Relaxed structures from a DFT study of a vacancy of C next to interstitial H in SiC (P63mc); 4H polytype, on the C site with 4 Si at 1.89 Å

They can include metastable forms, forms that only their symmetry keeps from distorting, and reference structures, such as a clean host or a free molecule. Many lattices were held, and may come from another functional. Learned potentials proposed many of the starting structures, and made any amorphous part.

A supercell with the defect (79 C, 1 H and 80 Si atoms, charge +3), relaxed in r2SCAN:
160
Lattice="-6.1558 10.6622 0 7.6948 -2.6655 -10.0772 -12.3116 -5.3311 0" pbc="T T T"
Si -6.152 -5.304 -10.057
Si -3.079 -5.305 -10.055
Si 0.003 -5.332 -10.071
Si -7.69 -2.658 -10.073
Si -4.615 -2.655 -10.071
Si 4.593 -2.684 -10.058
Si -9.217 -0.007 -10.063
Si -6.147 -0.004 -10.072
Si -7.669 2.648 -10.055
Si -10.772 2.661 -10.069
Si -4.612 2.661 -10.075
Si -3.086 5.324 -10.073
Si -0.016 5.323 -10.064
C -6.155 -5.331 -8.184
C -3.077 -5.333 -8.183
C -7.694 -2.664 -8.19
C -4.617 -2.665 -8.186
C -1.541 -2.674 -8.194
C 1.54 -2.674 -8.194
C 4.618 -2.665 -8.183
C -9.234 0.002 -8.187
C -6.157 0.001 -8.187
C -3.086 0.002 -8.194
C 0 -0.001 -8.169
C 3.086 0.002 -8.194
C -10.773 2.668 -8.198
C -7.695 2.666 -8.183
C -4.619 2.666 -8.189
C -1.544 2.672 -8.194
C 1.545 2.672 -8.194
C -6.156 5.33 -8.188
C -3.079 5.33 -8.187
C 0.001 5.333 -8.186
Si -4.616 -6.219 -7.553
Si -3.084 -3.555 -7.555
Si -0.002 -3.561 -7.564
Si -6.155 -3.549 -7.554
Si -7.693 -0.888 -7.556
Si -4.624 -0.89 -7.558
Si -1.569 -0.905 -7.609
Si 1.565 -0.906 -7.609
Si 4.622 -0.889 -7.556
Si -9.233 1.777 -7.555
Si -6.154 1.775 -7.554
Si -3.085 1.78 -7.567
Si -0.001 1.809 -7.61
Si 3.084 1.781 -7.567
Si -7.693 4.442 -7.553
Si -4.619 4.441 -7.558
Si -1.543 4.448 -7.559
Si 1.54 4.449 -7.558
Si -3.077 7.102 -7.557
Si 0 7.108 -7.554
C -7.697 -6.219 -5.662
C -9.231 -3.553 -5.669
C -6.154 -3.553 -5.662
C -3.077 -3.552 -5.66
C -10.775 -0.892 -5.662
C -7.695 -0.888 -5.663
C -4.616 -0.887 -5.661
C -1.558 -0.898 -5.67
C 1.557 -0.898 -5.67
C -12.313 1.776 -5.662
C -9.238 1.777 -5.664
C -6.159 1.778 -5.661
C -3.082 1.779 -5.667
C -0.001 1.796 -5.669
C -10.774 4.441 -5.664
C -7.697 4.443 -5.662
C -4.618 4.443 -5.663
C -1.539 4.441 -5.662
C -6.157 7.107 -5.667
C -3.08 7.11 -5.662
Si 0 -0.002 -5.492
Si -9.216 -5.316 -5.057
Si -10.752 -2.66 -5.058
Si -1.537 -2.686 -5.05
Si -3.095 0.013 -5.058
Si -1.56 2.671 -5.059
Si -4.622 7.977 -5.052
Si -6.152 -5.33 -5.043
Si -7.685 -2.661 -5.045
Si -4.616 -2.665 -5.039
Si -9.232 0.002 -5.045
Si -6.159 0.003 -5.044
Si -10.773 2.665 -5.038
Si -7.699 2.665 -5.041
Si -4.627 2.669 -5.045
Si -9.235 5.329 -5.041
Si -6.158 5.323 -5.043
Si -3.081 5.331 -5.047
Si 0.001 5.332 -5.039
Si -1.537 7.996 -5.039
C -9.238 -5.344 -3.162
C -10.789 -2.674 -3.163
C -7.693 -2.668 -3.152
C -9.238 -0.001 -3.154
C -6.159 -0.005 -3.153
C -3.074 -0.012 -3.161
C -13.851 2.666 -3.151
C -7.698 2.664 -3.151
C -4.619 2.665 -3.15
C -1.52 2.658 -3.162
C -12.31 5.326 -3.154
C -9.235 5.334 -3.151
C -6.157 5.333 -3.151
C -3.072 5.336 -3.156
C -7.697 8.013 -3.158
C -4.614 8.014 -3.161
C -4.615 -2.665 -3.15
C -12.311 -0.005 -3.15
C -10.773 2.665 -3.15
H -0.011 -0.229 -2.939
Si -7.657 -4.433 -2.509
Si -12.309 -1.763 -2.499
Si -9.204 -1.758 -2.51
Si -6.151 -1.779 -2.516
Si -3.09 -1.79 -2.503
Si -13.844 0.891 -2.514
Si -10.773 0.892 -2.517
Si -7.696 0.891 -2.518
Si -4.652 0.898 -2.511
Si -15.374 3.542 -2.503
Si -12.308 3.55 -2.516
Si -9.235 3.551 -2.519
Si -6.165 3.552 -2.519
Si -3.106 3.573 -2.509
Si -10.771 6.219 -2.517
Si -7.698 6.201 -2.514
Si -4.619 6.202 -2.512
Si -6.157 8.748 -2.462
Si -10.541 -4.318 -2.421
Si -1.763 1.007 -2.423
C -10.767 -4.441 -0.618
C -12.31 -1.775 -0.618
C -9.233 -1.779 -0.625
C -6.157 -1.78 -0.625
C -13.848 0.889 -0.624
C -10.772 0.888 -0.625
C -7.694 0.888 -0.622
C -4.617 0.886 -0.625
C -1.543 0.89 -0.618
C -15.386 3.552 -0.62
C -12.312 3.554 -0.625
C -9.232 3.554 -0.621
C -6.155 3.554 -0.622
C -3.076 3.556 -0.624
C -13.849 6.217 -0.623
C -10.774 6.219 -0.625
C -7.694 6.222 -0.626
C -4.615 6.222 -0.626
C -9.236 8.882 -0.619
C -6.155 8.886 -0.621
Si -9.236 0.002 -0.006
Si -6.161 -0.008 -0.006
Si -10.776 2.667 -0.009
Si -7.696 2.665 -0.011
Si -4.617 2.667 -0.004
Si -9.239 5.331 -0.008
Si -6.154 5.333 -0.006
